Relaxed structures: R-3m YOF(01-12) on P4mm PbTiO3(100)

3 cells of YOF(01-12) on 5 of PbTiO3(100), with [2-1-10] along [010]; the film is strained by +3.6% and +2.9% in the plane and −2.9% along its normal. The learned potential PET-MAD placed the film on the substrate, for up to three pairs of terminations. DFT then relaxed up to 6 Å on each side of the interface, with the rest of the substrate held and the rest of the film rigid, and the same atoms of each slab alone.

The interface (36 F, 111 O, 25 Pb, 25 Ti and 36 Y atoms), relaxed in r2SCAN+rVV10:
233
Lattice="3.8953 0 0 0 20.6647 0 0 0 50.4" pbc="T T F"
O 1.945 2.581 7.061
Pb 0.01 3.959 7.072
O 1.945 6.714 7.061
Pb 0.01 8.092 7.072
O 1.945 10.847 7.061
Pb 0.01 12.225 7.072
O 1.945 14.98 7.061
Pb 0.01 16.358 7.072
O 1.945 19.113 7.061
Pb 0.01 20.491 7.072
O 1.941 0.439 8.922
Ti 1.952 2.214 8.909
O 3.893 2.579 8.941
O 1.941 4.572 8.922
Ti 1.952 6.347 8.909
O 3.893 6.712 8.941
O 1.941 8.704 8.922
Ti 1.952 10.479 8.909
O 3.893 10.844 8.941
O 1.941 12.838 8.922
Ti 1.952 14.613 8.909
O 3.893 14.977 8.941
O 1.941 16.97 8.922
Ti 1.952 18.745 8.909
O 3.893 19.11 8.941
O 1.944 2.558 10.913
Pb 0.008 4.118 10.937
O 1.944 6.691 10.913
Pb 0.008 8.251 10.937
O 1.944 10.824 10.913
Pb 0.008 12.384 10.937
O 1.944 14.957 10.913
Pb 0.008 16.517 10.937
O 1.944 19.09 10.913
Pb 0.008 20.65 10.937
O 1.948 0.443 12.847
Ti 1.948 2.231 12.847
O 0 2.542 12.847
O 1.948 4.576 12.847
Ti 1.948 6.364 12.847
O 0 6.676 12.847
O 1.948 8.709 12.847
Ti 1.948 10.496 12.847
O 0 10.808 12.847
O 1.948 12.842 12.847
Ti 1.948 14.629 12.847
O 0 14.941 12.847
O 1.948 16.975 12.847
Ti 1.948 18.762 12.847
O 0 19.074 12.847
Pb 0 0.016 14.794
O 1.948 2.542 14.794
Pb 0 4.149 14.794
O 1.948 6.676 14.794
Pb 0 8.282 14.794
O 1.948 10.808 14.794
Pb 0 12.415 14.794
O 1.948 14.941 14.794
Pb 0 16.548 14.794
O 1.948 19.074 14.794
O 1.948 0.443 16.742
Ti 1.948 2.231 16.742
O 0 2.542 16.742
O 1.948 4.576 16.742
Ti 1.948 6.364 16.742
O 0 6.676 16.742
O 1.948 8.709 16.742
Ti 1.948 10.496 16.742
O 0 10.808 16.742
O 1.948 12.842 16.742
Ti 1.948 14.629 16.742
O 0 14.941 16.742
O 1.948 16.975 16.742
Ti 1.948 18.762 16.742
O 0 19.074 16.742
Pb 0 0.016 18.69
O 1.948 2.542 18.69
Pb 0 4.149 18.69
O 1.948 6.676 18.69
Pb 0 8.282 18.69
O 1.948 10.808 18.69
Pb 0 12.415 18.69
O 1.948 14.941 18.69
Pb 0 16.548 18.69
O 1.948 19.074 18.69
O 1.948 8.667 20.544
Ti 1.943 2.15 20.608
O 3.894 2.555 20.563
O 1.943 4.704 20.62
Ti 1.94 6.485 20.634
Ti 1.949 10.437 20.579
O 0.001 10.763 20.581
O 1.95 12.847 20.646
Ti 1.948 14.621 20.633
O 0.002 14.959 20.638
O 1.949 17.013 20.642
O 1.946 0.388 20.678
O 0 6.753 20.711
Ti 1.947 18.769 20.674
O 0.001 19.099 20.745
Pb 3.862 4.278 22.342
O 1.955 2.619 22.428
O 1.953 10.503 22.532
Pb 3.891 12.54 22.621
O 1.953 14.965 22.573
O 1.953 6.786 22.736
Pb 0.005 16.382 22.691
O 1.952 19.036 22.744
Pb 3.89 8.254 22.778
Pb 3.895 20.452 22.808
O 3.891 2.806 24.153
O 1.958 12.674 24.187
Ti 1.85 2.765 24.325
Ti 1.919 10.649 24.317
O 0.008 14.64 24.443
O 0.011 10.937 24.46
Ti 1.957 14.44 24.61
O 0.008 18.741 24.552
Ti 1.944 6.403 24.711
O 0.011 6.659 24.727
Ti 1.957 18.413 24.701
O 1.953 4.622 24.799
O 1.961 8.984 25.05
O 1.958 16.623 25.077
O 1.954 1.492 25.531
O 1.959 19.443 26.212
O 1.959 14.006 26.448
O 1.963 6.655 26.638
F 0.033 3.451 26.999
F 0.015 17.204 27.041
F 0.021 10.35 27.136
Y 1.968 8.864 27.284
Y 0.016 5.787 27.408
Y 0.018 12.846 27.401
Y 1.963 16.007 27.44
Y 0.014 19.458 27.356
Y 1.988 2.214 27.501
F 1.966 11.79 27.944
O 0.022 0.975 28.087
O 0.017 7.916 28.125
F 1.974 4.469 28.164
O 0.014 14.893 28.205
F 1.964 18.205 28.281
F 1.966 9.335 29.569
O 0.018 12.518 29.636
O 0.021 5.631 29.666
O 0.018 19.385 29.673
F 1.968 2.295 29.763
F 1.964 16.09 29.752
Y 0.021 0.851 30.374
Y 0.02 7.832 30.35
Y 1.966 11.633 30.407
Y 0.018 14.692 30.407
Y 1.968 4.764 30.465
Y 1.966 18.501 30.481
F 0.02 3.325 31.107
F 0.019 10.183 31.098
F 0.018 17.076 31.131
O 1.967 0.012 31.183
O 1.968 6.959 31.151
O 1.966 13.786 31.177
F 0.019 1.207 32.743
O 1.967 4.526 32.668
F 0.019 8.095 32.743
O 1.967 11.414 32.668
F 0.019 14.983 32.743
O 1.967 18.302 32.668
Y 0.02 3.624 33.45
Y 1.966 6.699 33.408
Y 0.02 10.513 33.45
Y 1.966 13.587 33.408
Y 0.02 17.401 33.45
Y 1.966 20.475 33.408
F 1.966 2.228 34.112
F 1.966 9.116 34.112
F 1.966 16.004 34.112
O 0.019 5.798 34.188
O 0.019 12.686 34.188
O 0.019 19.574 34.188
F 1.967 0.09 35.749
O 0.019 3.409 35.675
F 1.967 6.978 35.749
O 0.019 10.297 35.675
F 1.967 13.866 35.749
O 0.019 17.185 35.675
Y 0.018 5.581 36.414
Y 0.018 12.469 36.414
Y 0.018 19.358 36.414
Y 1.968 2.507 36.456
Y 1.968 9.395 36.456
Y 1.968 16.284 36.456
F 0.019 1.111 37.118
F 0.019 7.999 37.118
F 0.019 14.887 37.118
O 1.966 4.68 37.195
O 1.966 11.568 37.195
O 1.966 18.457 37.195
O 1.967 2.304 38.683
O 1.967 9.192 38.683
O 1.967 16.081 38.683
F 0.019 5.875 38.761
F 0.019 12.763 38.761
F 0.019 19.652 38.761
Y 0.02 1.391 39.449
Y 1.966 4.471 39.445
Y 0.02 8.279 39.449
Y 1.966 11.36 39.445
Y 0.02 15.168 39.449
Y 1.966 18.248 39.445
F 1.972 0.003 40.134
F 1.972 6.891 40.134
F 1.972 13.78 40.134
O 0.018 3.567 40.233
O 0.018 10.455 40.233
O 0.018 17.343 40.233
O 0.023 1.147 41.636
O 0.023 8.035 41.636
O 0.023 14.923 41.636
F 1.966 4.814 41.777
F 1.966 11.702 41.777
F 1.966 18.591 41.777
Y 1.97 0.295 42.431
Y 0.019 3.295 42.442
Y 1.97 7.183 42.431
Y 0.019 10.183 42.442
Y 1.97 14.071 42.431
Y 0.019 17.071 42.442
O 1.968 2.394 43.126
O 1.968 9.283 43.126
O 1.968 16.171 43.126
F 0.021 5.909 43.302
F 0.021 12.797 43.302
F 0.021 19.686 43.302

The strained slab of R-3m YOF(01-12) alone (36 F, 36 O and 36 Y atoms), relaxed in r2SCAN+rVV10:
108
Lattice="3.8953 0 0 0 20.6647 0 0 0 30.24" pbc="T T F"
F 0.019 3.291 6.779
F 0.022 10.177 6.778
F 0.026 17.066 6.779
O 1.968 6.821 6.944
O 1.967 13.71 6.944
O 1.97 20.598 6.944
Y 1.97 2.037 7.634
Y 0.02 5.925 7.626
Y 1.967 8.924 7.634
Y 0.019 12.814 7.626
Y 1.965 15.813 7.634
Y 0.021 19.703 7.626
F 1.968 4.404 8.278
F 1.968 11.292 8.277
F 1.972 18.181 8.278
O 0.022 1.174 8.43
O 0.02 8.062 8.43
O 0.02 14.95 8.43
O 0.02 5.64 9.834
O 0.02 12.528 9.833
O 0.021 19.417 9.833
F 1.969 2.334 9.92
F 1.968 9.223 9.919
F 1.968 16.111 9.92
Y 0.021 0.927 10.612
Y 1.968 4.737 10.616
Y 0.02 7.816 10.612
Y 1.967 11.626 10.615
Y 0.019 14.704 10.612
Y 1.968 18.514 10.615
F 0.021 3.325 11.302
F 0.02 10.213 11.302
F 0.02 17.101 11.301
O 1.968 0.02 11.372
O 1.968 6.908 11.372
O 1.967 13.796 11.372
F 0.02 1.21 12.934
O 1.968 4.529 12.86
F 0.02 8.098 12.934
O 1.968 11.417 12.86
F 0.02 14.986 12.934
O 1.968 18.305 12.86
Y 0.02 3.627 13.642
Y 1.967 6.701 13.6
Y 0.02 10.515 13.642
Y 1.967 13.589 13.6
Y 0.02 17.404 13.642
Y 1.967 20.478 13.6
F 1.967 2.231 14.304
F 1.967 9.119 14.304
F 1.967 16.007 14.304
O 0.019 5.8 14.38
O 0.019 12.688 14.38
O 0.019 19.577 14.38
F 1.968 0.092 15.941
O 0.02 3.411 15.867
F 1.968 6.98 15.941
O 0.02 10.3 15.867
F 1.968 13.869 15.941
O 0.02 17.188 15.867
Y 1.968 2.51 16.648
Y 0.019 5.584 16.606
Y 1.968 9.398 16.648
Y 0.019 12.472 16.606
Y 1.968 16.286 16.648
Y 0.019 19.36 16.606
F 0.019 1.113 17.31
F 0.019 8.002 17.31
F 0.019 14.89 17.31
O 1.967 4.683 17.387
O 1.967 11.571 17.387
O 1.967 18.459 17.387
O 1.968 2.307 18.875
O 1.968 9.195 18.875
O 1.968 16.083 18.875
F 0.02 5.878 18.952
F 0.02 12.766 18.952
F 0.02 19.654 18.952
Y 0.02 1.394 19.641
Y 1.967 4.474 19.637
Y 0.02 8.282 19.641
Y 1.967 11.362 19.637
Y 0.02 15.17 19.641
Y 1.967 18.251 19.637
F 1.972 0.006 20.326
F 1.972 6.894 20.326
F 1.972 13.782 20.326
O 0.019 3.569 20.425
O 0.019 10.457 20.425
O 0.019 17.346 20.425
O 0.023 1.149 21.828
O 0.023 8.038 21.828
O 0.023 14.926 21.828
F 1.966 4.817 21.968
F 1.966 11.705 21.968
F 1.966 18.593 21.968
Y 1.97 0.297 22.623
Y 0.02 3.298 22.634
Y 1.97 7.186 22.623
Y 0.02 10.186 22.634
Y 1.97 14.074 22.623
Y 0.02 17.074 22.634
O 1.969 2.397 23.318
O 1.969 9.286 23.318
O 1.969 16.174 23.318
F 0.021 5.912 23.494
F 0.021 12.8 23.494
F 0.021 19.688 23.494

The interface (36 F, 111 O, 25 Pb, 25 Ti and 36 Y atoms), relaxed in r2SCAN+rVV10:
233
Lattice="3.8953 0 0 0 20.6647 0 0 0 50.4" pbc="T T F"
O 0.003 2.51 6.827
O 0.003 6.643 6.827
O 0.003 10.776 6.827
O 0.003 14.909 6.827
O 0.003 19.042 6.827
O 1.948 0.468 6.937
O 1.948 4.601 6.937
O 1.948 8.734 6.937
O 1.948 12.867 6.937
O 1.948 16.999 6.937
Ti 1.946 2.236 7.016
Ti 1.946 6.369 7.016
Ti 1.946 10.502 7.016
Ti 1.946 14.635 7.016
Ti 1.946 18.768 7.016
Pb 0 0.076 8.68
Pb 0 4.209 8.68
Pb 0 8.342 8.68
Pb 0 12.475 8.68
Pb 0 16.608 8.68
O 1.948 2.512 8.825
O 1.948 6.645 8.825
O 1.948 10.778 8.825
O 1.948 14.911 8.825
O 1.948 19.044 8.825
O 1.946 0.462 10.791
Ti 1.941 2.227 10.811
O 0.001 2.549 10.788
O 1.946 4.594 10.791
Ti 1.941 6.36 10.811
O 0.001 6.682 10.788
O 1.946 8.727 10.791
Ti 1.941 10.492 10.811
O 0.001 10.815 10.788
O 1.946 12.86 10.791
Ti 1.941 14.626 10.811
O 0.001 14.948 10.788
O 1.946 16.993 10.791
Ti 1.941 18.758 10.811
O 0.001 19.081 10.788
Pb 0 0.016 12.724
O 1.948 2.542 12.724
Pb 0 4.149 12.724
O 1.948 6.676 12.724
Pb 0 8.282 12.724
O 1.948 10.808 12.724
Pb 0 12.415 12.724
O 1.948 14.941 12.724
Pb 0 16.548 12.724
O 1.948 19.074 12.724
O 1.948 0.443 14.672
Ti 1.948 2.231 14.672
O 0 2.542 14.672
O 1.948 4.576 14.672
Ti 1.948 6.364 14.672
O 0 6.676 14.672
O 1.948 8.709 14.672
Ti 1.948 10.496 14.672
O 0 10.808 14.672
O 1.948 12.842 14.672
Ti 1.948 14.629 14.672
O 0 14.941 14.672
O 1.948 16.975 14.672
Ti 1.948 18.762 14.672
O 0 19.074 14.672
Pb 0 0.016 16.619
O 1.948 2.542 16.619
Pb 0 4.149 16.619
O 1.948 6.676 16.619
Pb 0 8.282 16.619
O 1.948 10.808 16.619
Pb 0 12.415 16.619
O 1.948 14.941 16.619
Pb 0 16.548 16.619
O 1.948 19.074 16.619
O 1.948 0.443 18.567
Ti 1.948 2.231 18.567
O 0 2.542 18.567
O 1.948 4.576 18.567
Ti 1.948 6.364 18.567
O 0 6.676 18.567
O 1.948 8.709 18.567
Ti 1.948 10.496 18.567
O 0 10.808 18.567
O 1.948 12.842 18.567
Ti 1.948 14.629 18.567
O 0 14.941 18.567
O 1.948 16.975 18.567
Ti 1.948 18.762 18.567
O 0 19.074 18.567
O 1.949 2.597 20.504
Pb 3.869 4.156 20.473
O 1.962 6.645 20.523
Pb 0.006 8.216 20.492
O 1.941 10.871 20.484
Pb 3.875 12.407 20.452
O 1.97 14.919 20.533
Pb 0.016 16.532 20.494
O 1.933 19.06 20.483
Pb 3.892 20.643 20.472
O 1.908 0.421 22.441
O 1.938 8.708 22.369
Ti 1.908 10.479 22.448
O 3.875 10.862 22.426
O 3.876 19.061 22.399
Ti 1.905 2.2 22.498
O 3.885 2.597 22.451
O 0.031 6.695 22.506
O 2.013 12.849 22.543
Ti 1.974 14.645 22.516
O 0.045 14.928 22.546
O 1.955 16.894 22.47
Ti 1.947 18.683 22.476
Ti 1.972 6.446 22.6
O 2.016 4.635 22.659
O 1.964 2.491 24.337
Pb 3.696 4.003 24.27
Pb 0.093 8.365 24.341
O 1.918 10.753 24.325
Pb 3.651 12.291 24.269
O 1.902 19.097 24.281
Pb 0.006 20.509 24.254
O 1.999 6.926 24.457
O 2.038 14.924 24.462
Pb 0.093 16.288 24.471
F 2.225 4.978 26.865
O 0.26 8.429 26.856
F 2.275 12.004 26.858
O 0.231 15.443 26.876
O 0.287 1.553 26.985
F 2.315 18.903 26.983
Y 2.201 7.457 27.515
Y 2.182 14.484 27.509
Y 2.236 0.675 27.64
Y 0.317 3.661 27.647
Y 0.299 10.58 27.587
Y 0.249 17.559 27.697
F 0.278 6.068 28.24
F 0.307 12.999 28.223
O 2.228 9.697 28.327
F 0.339 19.851 28.338
O 2.247 2.831 28.431
O 2.2 16.637 28.395
O 2.226 7.287 29.76
F 0.281 10.875 29.837
O 2.231 14.196 29.764
O 2.252 0.422 29.851
F 0.296 4.012 29.913
F 0.263 17.76 29.939
Y 2.231 9.455 30.539
Y 2.247 2.592 30.602
Y 0.28 6.394 30.575
Y 0.282 13.291 30.559
Y 2.226 16.342 30.58
Y 0.301 20.189 30.615
F 2.233 11.86 31.246
F 2.239 4.996 31.274
O 0.282 8.567 31.319
O 0.281 15.44 31.337
F 2.224 18.755 31.279
O 0.299 1.694 31.356
O 0.288 6.185 32.826
O 0.288 13.073 32.826
O 0.288 19.961 32.826
F 2.235 2.866 32.901
F 2.235 9.754 32.901
F 2.235 16.642 32.901
Y 0.287 1.469 33.566
Y 2.236 5.283 33.608
Y 0.287 8.357 33.566
Y 2.236 12.172 33.608
Y 0.287 15.246 33.566
Y 2.236 19.06 33.608
O 2.235 0.568 34.346
F 0.287 3.887 34.27
O 2.235 7.456 34.346
F 0.287 10.775 34.27
O 2.235 14.345 34.346
F 0.287 17.663 34.27
O 2.235 5.067 35.833
O 2.235 11.956 35.833
O 2.235 18.844 35.833
F 0.287 1.748 35.907
F 0.287 8.637 35.907
F 0.287 15.525 35.907
Y 2.234 0.352 36.572
Y 0.288 4.166 36.614
Y 2.234 7.24 36.572
Y 0.288 11.054 36.614
Y 2.234 14.128 36.572
Y 0.288 17.942 36.614
F 2.235 2.769 37.276
F 2.235 9.658 37.276
F 2.235 16.546 37.276
O 0.287 6.339 37.353
O 0.287 13.227 37.353
O 0.287 20.115 37.353
O 0.288 3.963 38.841
O 0.288 10.851 38.841
O 0.288 17.739 38.841
F 2.235 0.646 38.919
F 2.235 7.534 38.919
F 2.235 14.422 38.919
Y 2.236 3.05 39.607
Y 0.287 6.13 39.603
Y 2.236 9.938 39.607
Y 0.287 13.019 39.603
Y 2.236 16.826 39.607
Y 0.287 19.907 39.603
F 0.293 1.662 40.292
F 0.293 8.55 40.292
F 0.293 15.438 40.292
O 2.234 5.225 40.391
O 2.234 12.114 40.391
O 2.234 19.002 40.391
O 2.239 2.806 41.794
O 2.239 9.694 41.794
O 2.239 16.582 41.794
F 0.286 6.473 41.934
F 0.286 13.361 41.934
F 0.286 20.249 41.934
Y 0.29 1.954 42.589
Y 2.235 4.954 42.6
Y 0.29 8.842 42.589
Y 2.235 11.842 42.6
Y 0.29 15.73 42.589
Y 2.235 18.73 42.6
O 0.289 4.053 43.284
O 0.289 10.942 43.284
O 0.289 17.83 43.284
F 2.237 0.68 43.46
F 2.237 7.568 43.46
F 2.237 14.456 43.46
